Relaxed structures: amorphous SiO2/HfO2 with an oxide layer of 75% Mg and 25% U

Each slab has the added oxide between SiO2 below and HfO2 above. Learned potentials melted, quenched and relaxed it. DFT then relaxed only its middle, for up to 12 steps.

A slab (Hf24Mg6O108Si24U2), relaxed in r2SCAN:
164
Lattice="10.5 0 0 0 10.5 0 0 0 30" pbc="T T F"
O 4.485 0.013 5.38
O 4.401 7.62 5.443
O 4.502 2.638 5.927
O 2.312 8.982 6.021
Si 3.951 9.093 5.979
O 3.802 5.15 6.122
Si 5.057 1.201 6.378
O 6.688 1.162 6.542
Si 4.222 6.594 6.724
O 2.048 3.235 6.755
Si 3.596 3.694 6.771
O 0.42 6.954 7.157
Si 1.615 8.083 7.23
O 8.996 0.065 7.429
O 10.227 4.294 7.38
O 4.698 9.013 7.443
O 5.656 6.439 7.466
O 2.917 7.122 7.639
O 8.428 6.353 7.656
Si 7.608 0.792 7.859
O 4.47 0.941 7.895
Si 0.862 3.185 7.855
Si 9.959 5.845 7.896
O 0.477 1.61 8.038
O 0.916 9.347 8.031
Si 10.395 0.1 8.292
O 4.059 3.789 8.319
Si 6.963 6.134 8.358
O 6.933 4.547 8.649
Si 5.059 10.08 8.591
O 8.03 2.126 8.73
O 6.671 10.283 8.757
O 1.39 3.783 9.282
Si 7.211 3.245 9.533
O 10.237 5.813 9.494
O 6.815 7.093 9.615
O 4.14 9.8 9.842
O 5.806 2.573 9.907
Si 4.355 3.3 9.857
O 10.191 10.476 9.898
Si 0.743 4.888 10.378
O 3.44 2.212 10.648
O 8.059 3.643 10.834
O 4.434 4.613 10.792
O 1.835 5.842 11.055
Si 6.692 7.324 11.185
Si 4.129 9.159 11.302
Si 0.158 0.424 11.375
O 2.819 8.28 11.507
O 5.492 8.357 11.472
O 10.407 4.237 11.629
O 1.721 0.685 11.661
O 9.857 1.776 11.669
O 8.076 7.922 11.702
Si 9.193 3.192 11.882
Si 3.14 1.377 12.002
O 6.362 5.941 11.958
Si 2.366 6.853 12.231
O 4.132 0.006 12.277
Si 4.904 5.141 12.263
O 10.252 9.8 12.452
O 7.658 0.597 12.737
O 3.789 6.219 12.714
Hf 8.345 9.27 13.046
O 8.288 3.086 13.299
O 3.365 2.106 13.405
O 5.419 4.168 13.394
O 1.352 7.248 13.375
Mg 7.22 4.913 13.691
O 6.347 9.11 13.923
Si 7.833 1.6 14.002
Mg 0.878 8.998 14.015
Mg 5.08 0.256 14.087
O 9.258 5.236 14.269
O 9.496 8.562 14.544
O 7.253 6.688 14.566
O 9.097 1.118 14.914
O 6.461 1.489 14.854
O 1.258 3.019 14.958
Si 6.456 7.989 15.095
O 3.135 5.166 15.191
U 3.081 3.141 15.457
U 9.416 6.513 15.616
O 1.073 10.435 15.561
O 3.802 0.325 15.684
O 5.093 7.684 15.9
O 2.55 8.388 15.923
O 4.821 3.306 16.151
O 7.428 8.687 16.206
Mg 9.181 9.674 16.176
Hf 0.005 1.873 16.336
Si 2.509 9.979 16.276
O 0.63 5.751 16.401
Hf 3.389 6.592 16.542
Mg 5.772 1.48 16.793
O 8.306 5.459 16.993
O 9.776 7.953 17.145
O 1.779 1.888 17.215
O 9.461 0.6 17.501
O 10.108 3.504 17.496
O 7.356 2.531 17.606
O 2.757 4.242 17.602
Mg 6.069 8.422 17.573
O 4.826 5.885 17.797
O 2.456 10.037 17.967
O 4.328 1.879 18.121
O 6.415 10.336 18.149
Hf 0.954 4.902 18.246
O 2.139 6.779 18.29
Hf 8.189 4.093 18.453
Hf 4.599 3.947 18.567
O 7.167 7.299 18.829
Hf 8.037 0.983 18.914
O 4.544 8.376 18.87
Hf 2.582 1.41 18.992
Hf 9.074 7.808 19.038
O 6.429 4.599 19.352
Hf 2.417 8.405 19.371
O 9.849 5.711 19.472
O 8.966 2.575 19.824
Hf 5.417 6.618 19.834
O 1.232 3.598 19.936
O 8.706 9.774 19.858
O 6.285 1.588 20.002
O 3.853 5.166 20.046
O 0.497 8.437 19.987
Hf 5.475 10.075 19.982
O 3.761 2.634 20.379
O 1.159 0.89 20.457
O 3.522 10.451 20.462
O 6.092 8.422 20.901
O 8.866 7.483 21.029
O 3.147 7.714 21.091
Hf 10.444 2.372 21.259
Hf 2.694 4.132 21.441
Hf 5.358 2.296 21.724
Hf 10.061 5.916 21.739
Hf 9.933 9.317 21.69
O 5.958 6.071 21.752
O 6.122 0.28 21.878
O 1.577 5.651 22.022
Hf 2.48 0.56 22.257
O 9.67 3.984 22.304
Hf 7.343 7.603 22.339
O 9.629 0.816 22.4
O 1.728 2.488 22.43
O 4.362 4.112 22.532
O 7.15 2.691 22.595
O 1.195 9.615 22.561
O 0.108 7.526 22.809
Hf 2.2 7.683 22.813
O 8.406 6.025 23.045
O 8.285 9.282 22.956
O 4.197 1.302 23.081
Hf 7.918 0.94 23.515
O 3.317 9.416 23.513
Hf 5.236 9.867 23.495
Hf 5.004 5.825 23.555
Hf 8.043 4.067 23.73
O 5.802 7.895 23.665
O 3.25 6.556 24.057
O 6.388 4.826 24.529
O 8.641 2.412 24.634
O 6.476 0.248 24.685

A slab (Hf24Mg6O108Si24U2), relaxed in r2SCAN:
164
Lattice="10.5 0 0 0 10.5 0 0 0 29" pbc="T T F"
O 0.985 2.749 5.387
O 1.237 5.369 5.514
O 4.037 5.784 5.585
O 2.299 7.861 5.739
O 2.121 0.061 5.761
O 10.129 0.573 5.762
O 9.185 4.072 5.97
Si 1.067 1.28 6.096
O 7.373 2.01 6.149
Si 0.334 4.105 6.084
O 6.572 4.59 6.073
Si 2.515 6.272 6.062
O 6.233 7.219 6.133
O 8.583 8.67 6.066
Si 5.492 5.781 6.399
Si 7.741 3.559 6.601
Si 1.964 9.177 6.636
O 6.373 9.893 6.606
Si 9.562 9.841 6.674
Si 7.108 8.425 6.765
Si 7.122 0.737 7.164
O 0.416 9.106 7.186
O 8.574 0.166 7.691
O 1.441 1.63 7.665
O 0.587 4.054 7.685
O 2.531 6.176 7.679
O 5.068 5.57 7.959
O 2.905 9.26 7.962
O 3.155 3.699 8.23
O 7.752 3.458 8.256
O 7.347 8.009 8.325
O 6.284 1.317 8.421
Si 1.657 3.068 8.401
Si 3.575 5.255 8.514
Si 6.815 2.59 9.368
Si 2.858 9.486 9.521
Si 8.049 8.252 9.755
O 4.28 8.84 9.893
O 9.204 9.437 9.937
O 2.955 0.549 10.028
O 1.347 2.697 9.96
O 5.456 3.021 10.076
O 3.614 5.735 10.052
O 8.893 6.904 10.091
O 1.466 8.874 10.098
O 7.808 2.16 10.637
O 6.779 8.418 10.777
Si 0.096 9.416 10.827
Si 1.862 1.46 10.894
Mg 4.665 1.633 11.156
Si 5.23 8.668 11.167
O 0.621 0.43 11.311
O 0.248 5.684 11.6
Si 4.183 5.924 11.552
Si 9.541 6.775 11.575
O 5.664 5.305 11.779
O 10.201 8.262 11.926
O 5.166 10.104 11.945
O 2.861 2.055 12.018
O 4.473 7.483 11.99
Si 7.737 2.322 12.28
O 2.944 5.251 12.417
O 8.26 6.363 12.487
O 7.59 3.883 12.692
Si 6.993 5.359 12.75
O 6.233 1.646 12.767
Si 1.312 5.373 12.799
O 8.969 1.729 13.085
Si 5.928 0.11 13.367
O 1.002 3.969 13.52
O 7.334 9.854 13.588
Mg 2.845 3.193 13.72
O 1.226 6.69 13.722
Mg 0.114 2.165 13.971
O 6.402 5.811 14.194
O 4.917 10.344 14.562
O 2.059 1.725 14.717
O 9.743 8.42 14.668
Si 0.776 7.792 14.81
O 1.766 9.063 14.787
O 3.633 4.483 15.096
O 10.299 0.647 15.448
U 8.505 9.847 15.407
Mg 5.221 8.825 15.711
Hf 1.672 0.245 15.853
U 5.357 5.248 15.91
O 7.125 8.349 15.974
O 7.399 0.696 16.086
O 6.565 3.68 16.201
O 0.761 6.939 16.175
O 4.092 7.092 16.191
Mg 2.216 5.507 16.479
O 9.093 9.175 17.517
O 1.823 3.845 17.606
O 4.48 4.452 17.577
O 6.136 6.271 17.605
O 1.973 9.171 17.591
O 1.937 1.285 17.712
O 9.057 3.85 17.664
O 5.311 9.1 17.713
Hf 7.351 2.541 17.82
O 9.08 1.385 17.912
O 5.326 1.689 17.928
O 8.988 6.649 17.855
Hf 7.361 7.882 18.011
Hf 0.281 7.684 18.143
Hf 0.162 2.762 18.246
O 2.066 6.556 18.224
Hf 3.607 7.921 18.163
Hf 3.539 2.741 18.293
O 7.062 4.01 19.205
Hf 5.442 0.068 19.275
Hf 8.903 5.22 19.316
Hf 8.985 10.482 19.336
Hf 5.42 5.239 19.391
O 7.237 9.366 19.389
Hf 1.919 10.455 19.365
O 0.214 9.296 19.487
Mg 1.839 5.083 19.563
O 3.654 9.402 19.581
O 7.214 1.336 19.687
O 0.093 4.037 19.695
O 4.148 6.79 19.714
O 0.283 1.347 19.795
O 3.602 1.355 19.794
O 3.7 4.025 19.774
O 0.05 6.599 19.813
O 7.222 6.589 19.807
O 1.955 0.209 21.458
O 5.464 0.213 21.456
O 8.965 0.212 21.451
O 1.953 5.461 21.46
O 5.462 5.466 21.456
O 8.96 5.465 21.462
O 5.46 2.737 21.648
O 8.959 2.74 21.65
O 5.467 7.989 21.646
O 1.958 2.733 21.658
O 1.968 7.986 21.655
O 8.97 7.987 21.654
Hf 0.207 1.619 21.941
Hf 3.71 1.622 21.943
Hf 7.212 1.621 21.937
Hf 0.217 6.87 21.948
Hf 3.717 6.873 21.942
Hf 7.216 6.872 21.942
Hf 1.959 4.205 23.043
Hf 5.462 4.207 23.037
Hf 8.959 4.205 23.043
Hf 1.968 9.455 23.043
Hf 5.47 9.455 23.038
Hf 8.97 9.458 23.039
O 0.211 0.244 23.413
O 3.713 0.246 23.411
O 7.221 0.246 23.407
O 0.211 5.494 23.42
O 3.709 5.496 23.409
O 7.208 5.498 23.415
O 0.205 3.053 23.47
O 3.713 3.057 23.468
O 7.208 3.056 23.466
O 0.221 8.302 23.475
O 3.723 8.305 23.47
O 7.216 8.305 23.468

A slab (Hf24Mg6O108Si24U2), relaxed in r2SCAN:
164
Lattice="10.5 0 0 0 10.5 0 0 0 29" pbc="T T F"
O 5.09 1.649 5.47
O 2.459 2.173 5.486
O 3.092 10.142 5.453
O 7.808 2.2 5.735
O 2.63 7.328 5.76
Si 3.602 1.123 5.956
O 6.095 4.151 5.997
O 10.441 2.784 6.05
O 2.141 4.635 6.144
O 9.418 0.23 6.214
Si 6.279 2.517 6.187
O 0.182 6.115 6.206
Si 3.26 8.761 6.303
Si 1.507 3.139 6.383
Si 9.194 1.832 6.512
Si 1.749 6.162 6.536
O 4.846 8.746 6.527
O 8.343 5.433 6.643
O 9.32 8.074 6.77
O 6.265 6.781 6.942
Si 6.777 5.261 6.987
Si 9.443 6.507 7.142
O 7.219 9.412 7.065
Si 8.832 9.543 7.166
Si 6.088 8.315 7.433
O 3.617 1.126 7.586
O 6.202 2.205 7.786
O 2.619 8.9 7.781
O 1.699 2.822 7.977
O 8.988 1.961 8.136
O 1.749 6.509 8.143
O 6.53 4.688 8.487
Si 3.077 2.262 8.614
O 4.138 3.494 8.714
O 9.324 9.931 8.665
O 9.465 6.393 8.773
Si 5.746 3.326 8.864
Si 2.61 7.685 8.855
O 5.972 8.357 9.065
O 3.969 6.852 9.169
Si 9.213 0.903 9.412
O 2.961 1.65 10.096
Si 4.989 7.683 10.136
O 1.783 8.218 10.143
Si 9.455 5.718 10.23
O 6.217 3.011 10.336
O 7.919 0.572 10.436
O 10.341 1.4 10.386
O 7.883 5.893 10.645
O 9.588 4.181 10.678
O 4.339 8.865 11.05
O 5.67 6.696 11.21
O 10.346 6.684 11.195
Mg 7.551 3.912 11.251
O 7.666 8.489 11.283
O 2.302 3.914 11.403
Si 2.942 2.394 11.529
Mg 0.37 2.893 11.463
Si 1.069 7.689 11.473
Si 7.207 6.988 11.607
Si 7.611 10.09 11.652
O 4.406 2.45 12.209
O 6.136 10.402 12.247
O 1.815 1.686 12.424
O 2.133 6.926 12.402
O 0.53 8.969 12.373
Si 4.843 9.443 12.496
O 8.701 10.178 12.889
O 7.715 6.467 13.03
Hf 2.265 5.111 13.065
O 6.657 3.756 13.182
Mg 1.866 10.464 13.154
Si 5.064 3.476 13.258
O 0.541 4.001 13.406
O 4.168 4.804 13.393
O 5.403 8.171 13.403
O 3.715 10.104 13.394
Si 9.898 9.332 13.554
O 9.407 7.98 14.335
Si 8.365 6.721 14.474
O 0.321 10.283 14.482
O 4.682 2.692 14.724
O 7.07 1.666 14.858
Mg 7.607 3.723 14.973
O 8.999 5.303 14.975
O 1.788 5.546 15.144
Hf 0.258 4.182 15.325
O 6.471 9.797 15.287
O 7.104 6.996 15.433
U 5.378 8.213 15.473
O 4.043 6.804 15.689
U 5.551 1.284 15.839
O 1.534 2.577 15.825
Mg 0.2 1.06 15.923
O 9.313 2.776 15.952
O 4.05 9.827 16.302
O 6.627 3.315 16.781
Hf 2.583 6.086 16.97
O 9.36 0.479 17.367
O 0.924 4.525 17.416
O 1.417 7.888 17.421
O 6.331 8.348 17.498
O 1.573 0.612 17.56
O 6.8 0.705 17.558
Hf 8.23 2.4 17.645
Hf 2.472 2.807 17.56
O 3.539 4.473 17.587
O 4.287 1.697 17.689
O 9.113 7.724 17.846
Hf 2.777 9.403 17.845
Hf 8.1 9.388 17.998
O 3.717 7.402 18.23
O 8.586 4.386 18.339
Mg 6.552 4.459 18.697
Hf 0.163 0.675 19.097
Hf 10.394 4.251 19.142
Hf 0.153 7.875 19.054
Hf 5.508 0.845 19.182
O 9.531 2.317 19.226
Hf 5.382 7.849 19.177
O 4.19 9.78 19.201
O 1.509 2.662 19.4
O 6.632 2.539 19.511
O 9.428 9.61 19.507
O 0.89 6.062 19.572
O 6.414 6.197 19.559
O 1.47 9.494 19.572
O 6.729 9.627 19.62
O 0.181 0.853 21.244
O 0.176 4.349 21.245
O 0.178 7.851 21.246
O 5.431 0.848 21.256
O 5.426 4.343 21.258
O 5.427 7.839 21.257
O 2.71 0.848 21.44
O 7.959 0.846 21.45
O 2.706 4.352 21.442
O 2.708 7.851 21.442
O 7.953 4.343 21.458
O 7.956 7.845 21.453
Hf 1.593 2.599 21.723
Hf 6.842 2.594 21.744
Hf 1.592 6.1 21.726
Hf 6.842 6.095 21.744
Hf 1.593 9.6 21.726
Hf 6.845 9.595 21.74
Hf 4.176 0.847 22.837
Hf 9.434 0.847 22.835
Hf 4.175 4.348 22.838
Hf 9.434 4.344 22.837
Hf 4.175 7.847 22.838
Hf 9.432 7.846 22.836
O 0.229 2.6 23.202
O 5.472 2.594 23.217
O 0.228 6.098 23.203
O 5.473 6.092 23.217
O 0.227 9.602 23.201
O 5.471 9.596 23.207
O 3.029 2.599 23.253
O 8.286 2.593 23.27
O 3.029 6.101 23.258
O 8.287 6.098 23.266
O 3.028 9.598 23.26
O 8.286 9.598 23.266

A slab (Hf24Mg6O108Si24U2), relaxed in r2SCAN:
164
Lattice="10.5 0 0 0 10.5 0 0 0 29" pbc="T T F"
O 4.387 8.602 5.368
O 2.157 7.042 5.508
O 7.006 9.18 5.534
O 1.742 9.541 5.587
O 4.971 0.527 5.779
O 9.665 8.575 5.796
Si 2.89 8.423 5.944
Si 5.517 9.542 6.085
O 5.868 2.868 6.223
O 2.182 4.626 6.248
O 10.315 5.756 6.188
O 10.125 0.453 6.316
O 7.888 6.806 6.292
O 8.047 4.34 6.393
Si 8.16 8.385 6.367
Si 0.329 9.527 6.406
O 3.144 2.26 6.531
Si 1.388 6 6.486
Si 4.702 1.822 6.69
O 0.4 2.81 6.707
Si 8.85 5.644 6.857
Si 1.938 3.24 7.011
Si 7.188 3.207 7.115
Si 9.874 1.693 7.288
O 8.286 2.009 7.27
O 3.113 8.473 7.561
O 5.635 9.435 7.698
O 0.643 9.047 7.944
O 1.496 6.551 8.017
O 8.072 8.752 7.961
O 4.987 1.571 8.282
O 8.966 5.626 8.48
Si 1.843 8.073 8.485
O 1.97 3.516 8.596
O 6.578 3.609 8.584
O 10.328 1.296 8.773
Si 6.776 9.222 8.825
Si 5.334 2.798 9.392
O 4.237 4.003 9.491
O 7.162 0.022 9.693
Mg 1.35 5.48 9.677
O 6.165 8.146 9.845
O 1.927 10.275 9.804
O 2.282 7.538 9.945
Si 2.84 3.179 10.045
Si 0.707 0.779 10.055
Si 8.748 5.401 10.085
O 3.803 1.929 10.433
O 8.964 3.947 10.636
O 7.287 5.969 10.618
O 10.168 6.243 10.605
O 6.309 2.326 10.684
O 1.349 2.143 10.753
Mg 3.534 0.052 10.891
Si 6.627 0.762 11.037
O 2.18 4.357 11.021
O 4.47 6.544 11.047
Si 6.071 7.01 10.962
O 10.157 0.186 11.153
Si 3.08 7.418 11.392
O 5.413 10.483 11.691
Mg 7.955 3.128 12.038
O 3.479 8.834 11.988
O 7.825 1.001 12.113
Si 0.201 6.457 12.207
O 1.822 6.772 12.212
Si 9.418 0.698 12.501
Hf 0.974 3.368 12.465
O 6.328 7.49 12.507
O 9.821 2.253 12.806
O 9.846 7.621 12.839
O 0.029 5.027 12.893
Mg 5.149 9.128 13.071
O 6.892 4.012 13.526
O 9.537 10.225 13.718
O 2.244 3.084 13.881
O 4.098 6.666 13.865
U 5.81 5.805 14.008
Hf 9.945 8.453 14.639
O 4.407 9.473 14.817
Mg 3.033 8.062 14.899
O 1.319 9.089 15.104
O 5.62 1.713 15.427
O 5.301 4.672 15.431
O 6.189 7.286 15.404
O 10.174 6.666 15.506
Hf 6.903 3.167 15.604
O 8.109 5.001 15.714
O 8.301 8.715 15.691
Hf 1.89 2.948 15.826
O 0.296 4.149 15.806
O 0.451 1.441 15.871
O 8.362 1.924 16.047
Si 9.697 5.279 16.129
O 2.852 1.084 16.18
Hf 4.699 0.261 16.309
O 2.624 6.771 16.324
Si 7.009 8.214 16.458
Hf 1.401 10.281 16.722
Si 9.659 1.568 16.888
O 6.228 9.522 17.067
O 2.928 3.668 17.332
O 9.801 0.046 17.514
O 3.18 9.251 17.509
O 6.694 3.644 17.587
Mg 7.466 5.495 17.67
O 0.577 8.409 17.657
O 9.453 5.327 17.794
O 7.168 7.421 17.87
O 10.113 2.608 18.006
U 2.275 7.205 18.137
O 4.699 0.838 18.431
O 3.848 6.11 18.735
O 1.522 0.325 18.837
O 7.379 0.704 18.988
O 1.354 5.542 18.956
Hf 6.782 9.337 19.134
Hf 6.692 2.508 19.209
Hf 10.283 4.111 19.25
Hf 3.185 4.226 19.185
Hf 10.409 9.547 19.251
Hf 3.416 10.225 19.354
O 4.9 3.246 19.811
O 8.406 3.391 19.837
O 8.61 8.725 19.773
O 4.938 8.827 19.779
O 1.532 3.219 19.854
O 1.648 8.467 19.852
O 10.252 4.589 21.45
O 3.259 9.835 21.446
O 6.754 9.838 21.449
O 10.26 9.84 21.446
O 3.252 4.59 21.451
O 6.754 4.586 21.45
O 3.255 2.062 21.637
O 6.751 2.061 21.641
O 10.253 2.064 21.644
O 3.253 7.31 21.647
O 6.757 7.308 21.638
O 10.249 7.312 21.645
Hf 1.504 3.179 21.93
Hf 5.002 3.181 21.932
Hf 8.501 3.179 21.932
Hf 1.502 8.426 21.929
Hf 5.006 8.427 21.931
Hf 8.503 8.428 21.929
Hf 3.256 0.591 23.028
Hf 6.752 0.593 23.032
Hf 10.255 0.591 23.03
Hf 3.25 5.84 23.037
Hf 6.753 5.842 23.034
Hf 10.248 5.841 23.035
O 1.501 4.545 23.406
O 5 4.548 23.407
O 8.501 4.549 23.405
O 1.508 9.795 23.401
O 5.007 9.798 23.403
O 8.507 9.801 23.398
O 1.507 1.737 23.453
O 5.001 1.742 23.46
O 8.501 1.741 23.459
O 1.497 6.987 23.459
O 5.006 6.99 23.458
O 8.499 6.993 23.465

A slab (Hf24Mg6O108Si24U2), relaxed in r2SCAN:
164
Lattice="10.5 0 0 0 10.5 0 0 0 28" pbc="T T F"
O 2.104 0.169 5.119
O 1.002 2.716 5.056
O 2.278 7.878 5.078
O 9.487 4.816 5.174
O 1.642 5.239 5.185
O 3.65 2.209 5.322
O 10.461 9.365 5.381
Si 0.465 4.179 5.598
Si 2.14 1.703 5.671
Si 1.547 9.244 5.66
O 7.857 9.764 5.727
O 6.905 5.936 5.822
O 4.192 6.049 5.763
Si 2.596 6.413 5.783
O 9.032 7.354 5.764
O 5.622 3.816 5.92
Si 8.516 5.862 6.035
O 6.033 1.217 6.093
Si 9.152 8.893 6.192
Si 4.952 2.414 6.269
Si 5.515 5.344 6.436
Si 6.982 0.121 6.795
O 0.287 3.91 7.189
O 2.01 1.713 7.307
O 2.138 6.531 7.338
O 1.738 9.137 7.263
O 8.753 5.523 7.599
O 6.092 9.52 7.625
O 8.085 0.843 7.779
O 4.447 2.524 7.82
O 9.304 9.105 7.828
O 5.449 5.414 8.072
O 3.814 0.083 8.187
Si 2.284 7.912 8.16
Si 3.244 1.565 8.349
Si 9.769 4.477 8.289
O 3.886 8.082 8.409
Si 4.805 9.402 8.596
Si 8.916 10.379 8.836
O 8.892 3.303 8.929
Si 5.177 4.098 9.03
O 6.349 3.019 9.34
O 10.192 0.558 9.412
O 10.49 5.28 9.522
O 1.724 7.817 9.644
O 2.749 1.814 9.848
O 3.956 4.341 9.913
Si 7.782 3.3 10.097
O 5.252 9.491 10.109
O 7.83 10.038 10.061
Mg 1.242 0.651 10.381
O 7.373 4.814 10.604
Si 6.472 10.147 10.948
Si 0.308 5.34 11.109
Mg 3.015 3.366 11.237
O 8.477 2.5 11.327
Si 1.759 7.986 11.265
O 1.313 9.521 11.472
O 1.19 4.081 11.557
O 5.99 0.938 11.73
O 0.689 6.801 11.659
O 7.955 7.053 11.829
O 9.471 4.957 12.044
Si 7.902 5.46 11.972
O 0.991 1.609 12.184
O 3.031 7.724 12.247
O 6.453 9.08 12.261
O 4.094 3.858 12.75
U 10.018 2.743 12.86
Si 7.524 8.105 12.964
Mg 0.913 10.297 13.152
O 7.136 5.029 13.299
O 8.831 9.055 13.254
Mg 5.615 0.018 13.434
O 9.901 0.749 13.995
O 8.59 3.055 14.033
Si 4.344 4.456 14.164
Hf 3.281 7.835 14.238
O 6.921 7.546 14.339
O 1.383 8.805 14.271
O 0.581 3.741 14.405
Si 8.686 10.239 14.376
O 7.257 0.451 14.499
O 4.435 6.081 14.465
O 4.276 9.556 14.504
O 1.621 6.275 14.903
O 9.24 6.456 14.951
O 5.556 3.666 15.062
O 3.045 3.968 15.145
Hf 7.428 5.739 15.122
Mg 7.298 2.262 15.335
Si 1.57 4.681 15.26
Hf 0.147 7.718 15.356
O 9.219 9.433 15.698
O 3.214 8.031 16.493
O 8.419 4.468 16.599
Mg 4.293 9.876 16.555
O 3.534 1.595 16.768
O 0.992 4.612 16.8
O 6.157 5.517 16.842
O 8.719 1.615 16.862
O 6.107 1.792 16.872
O 0.745 1.564 17.111
U 4.606 3.254 17.099
O 0.559 8.607 17.102
O 5.81 8.57 17.085
O 3.62 5.078 17.272
Hf 10.028 10.429 17.33
Hf 9.897 3.259 17.396
Hf 4.672 6.886 17.385
O 8.332 6.956 18.174
O 3.181 10.104 18.289
Hf 2.218 1.36 18.498
Hf 7.286 1.506 18.533
Hf 7.466 5.189 18.451
Hf 2.018 8.433 18.515
O 8.483 10.175 18.511
Hf 2.023 5.114 18.625
Hf 7.155 8.563 18.56
O 3.264 3.141 18.721
O 8.525 3.323 18.858
O 5.952 3.391 18.851
O 3.301 6.904 18.874
O 0.7 3.441 19.019
O 0.804 6.69 18.997
O 0.741 10.311 19.021
O 6.057 10.432 19.048
O 5.951 6.797 19.051
O 7.144 1.571 20.645
O 7.147 5.078 20.648
O 1.897 1.575 20.657
O 1.901 5.073 20.664
O 1.898 8.568 20.657
O 7.146 8.57 20.652
O 4.618 1.564 20.845
O 9.873 1.574 20.847
O 9.872 8.572 20.845
O 4.623 5.067 20.854
O 9.874 5.07 20.851
O 4.621 8.564 20.852
Hf 0.491 3.322 21.146
Hf 5.734 3.315 21.129
Hf 0.492 6.821 21.142
Hf 5.74 6.817 21.139
Hf 0.489 10.321 21.137
Hf 5.735 10.316 21.134
Hf 3.153 1.563 22.242
Hf 8.4 1.57 22.231
Hf 3.156 5.064 22.247
Hf 8.401 5.07 22.234
Hf 3.153 8.562 22.242
Hf 8.404 8.571 22.234
O 1.861 3.315 22.62
O 7.109 3.323 22.597
O 1.861 6.822 22.619
O 7.111 6.822 22.613
O 1.862 10.32 22.608
O 7.109 10.326 22.603
O 4.305 3.31 22.664
O 9.549 3.319 22.666
O 4.305 6.812 22.669
O 9.551 6.822 22.66
O 4.304 10.313 22.667
O 9.55 10.321 22.66

A slab (Hf24Mg6O108Si24U2), relaxed in r2SCAN:
164
Lattice="10.5 0 0 0 10.5 0 0 0 29" pbc="T T F"
O 3.56 4.599 5.327
O 1.228 3.155 5.53
O 6.222 5.467 5.581
O 5.62 2.829 5.653
O 1.014 5.761 5.68
O 0.452 0.403 5.925
O 6.392 0.08 6.038
Si 5.069 4.354 5.974
Si 2.032 4.522 5.979
O 8.871 6.285 5.995
O 6.923 8.059 6.102
O 0.21 8.219 6.185
Si 7.275 6.494 6.336
Si 0.953 1.858 6.491
Si 10.4 6.647 6.481
Si 6.131 1.59 6.605
Si 7.186 9.444 6.917
Si 10.399 9.663 6.857
O 8.786 9.761 7.028
O 2.431 1.623 7.1
O 7.603 1.926 7.164
O 10.278 2.245 7.545
O 4.848 4.446 7.58
O 2.263 4.556 7.591
O 5.017 1.381 7.759
O 8.531 4.134 7.92
O 7.056 6.276 7.928
Si 8.781 2.547 8.052
O 0.083 6.417 8.091
Si 3.51 1.493 8.293
O 0.661 9.747 8.303
Si 3.548 4.322 8.55
O 6.623 9.384 8.452
Si 7.683 5.137 8.859
O 3.064 0.186 9.102
O 3.448 2.837 9.197
O 8.809 2.053 9.603
O 3.59 5.493 9.619
Si 10.067 6.69 9.617
Si 1.563 10.217 9.56
O 4.813 7.867 9.658
O 6.683 4.305 9.805
Si 5.876 9.084 9.846
O 8.805 5.721 9.894
O 9.47 8.17 9.923
O 0.743 0.965 10.216
Si 4.291 6.611 10.538
O 1.693 9.023 10.614
O 5.302 10.393 10.585
Si 9.721 1.246 10.676
O 0.79 6.537 10.669
O 7.008 8.507 10.844
O 8.932 10.395 11.019
Si 8.569 8.826 11.097
Si 6.179 4.461 11.349
O 5.444 5.898 11.396
Si 1.696 7.645 11.46
O 5.25 3.169 11.647
O 3.208 7.127 11.59
O 9.816 2.195 12.029
O 3.337 0.989 12.152
U 5.083 1.116 12.326
O 6.921 1.147 12.503
O 7.307 4.545 12.531
O 8.679 8.259 12.61
O 1.241 7.886 12.972
Mg 7.893 2.754 13.06
O 10.432 0.215 13.547
Si 0.054 1.863 13.507
O 5.827 6.806 13.95
Hf 7.335 8.321 14.033
O 5.623 9.597 13.964
O 1.424 2.391 14.05
O 9.316 2.524 14.413
O 6.257 3.057 14.411
Si 1.846 7.865 14.491
O 3.024 9.018 14.599
U 6.389 5.118 14.725
O 4.079 0.94 14.993
Si 4.38 9.797 15.035
Si 10.227 9.97 14.969
O 2.194 6.468 15.089
O 8.675 9.456 15.132
O 7.973 6.843 15.211
O 0.494 8.527 15.257
Mg 2.174 1.586 15.646
O 4.732 4.904 15.684
Mg 5.733 1.808 15.882
O 0.389 0.507 16.041
O 7.567 4.191 16.307
Mg 9.34 7.837 16.322
O 7.513 1.221 16.417
Hf 8.863 2.54 16.376
Mg 3.038 5.503 16.523
O 4.88 9.529 16.537
O 2.072 4.007 17.58
O 2.379 1.354 17.723
O 5.34 1.567 17.772
O 9.551 3.978 17.826
O 6.188 6.429 17.762
O 9.448 6.576 17.843
O 9.501 9.262 17.773
O 2.121 6.602 17.908
O 2.305 9.35 17.947
O 9.516 1.432 17.973
Hf 3.993 0.005 18.139
Hf 7.768 5.34 18.107
Mg 7.878 0.067 18.179
Hf 0.628 10.46 18.257
Hf 0.667 5.228 18.378
O 7.422 3.704 19.216
O 7.44 8.873 19.224
Hf 2.449 2.748 19.322
O 4.392 8.949 19.304
O 4.183 3.694 19.436
Hf 5.849 7.544 19.437
Hf 2.453 7.827 19.417
Hf 5.742 2.522 19.497
Hf 9.334 7.972 19.47
Hf 9.379 2.639 19.551
O 0.585 9.01 19.725
O 0.681 3.789 19.795
O 4.025 1.143 19.916
O 0.617 1.245 19.88
O 7.651 1.258 19.878
O 7.73 6.386 19.916
O 0.565 6.498 19.955
O 4.087 6.563 19.963
O 2.357 2.375 21.575
O 5.86 2.379 21.572
O 9.351 2.382 21.576
O 2.373 7.625 21.568
O 5.867 7.628 21.568
O 9.359 7.629 21.575
O 2.365 5.097 21.768
O 5.866 5.1 21.77
O 9.365 5.103 21.778
O 2.362 10.349 21.764
O 5.866 10.353 21.763
O 9.364 10.352 21.767
Hf 0.613 0.965 22.058
Hf 4.114 0.967 22.053
Hf 7.614 0.971 22.055
Hf 0.618 6.213 22.058
Hf 4.117 6.216 22.055
Hf 7.614 6.219 22.06
Hf 2.363 3.629 23.16
Hf 5.862 3.629 23.16
Hf 9.361 3.63 23.165
Hf 2.368 8.878 23.153
Hf 5.867 8.881 23.153
Hf 9.365 8.882 23.158
O 0.607 2.333 23.531
O 4.112 2.335 23.527
O 7.606 2.337 23.533
O 0.622 7.584 23.525
O 4.121 7.586 23.526
O 7.611 7.588 23.532
O 0.617 4.775 23.59
O 4.111 4.779 23.586
O 7.612 4.78 23.59
O 0.615 10.024 23.584
O 4.115 10.028 23.578
O 7.617 10.031 23.581
